Relaxed crystal structures

DyCoSn (Pnma), relaxed in r2SCAN:
{"group": "Pnma", "cell": {"a": 7.343, "b": 4.584, "c": 7.437}, "sites": [["Dy", "4c", 0.0241, 0.25, 0.2118], ["Co", "4c", 0.3429, 0.25, 0.9335], ["Sn", "4c", 0.2084, 0.25, 0.6026]]}
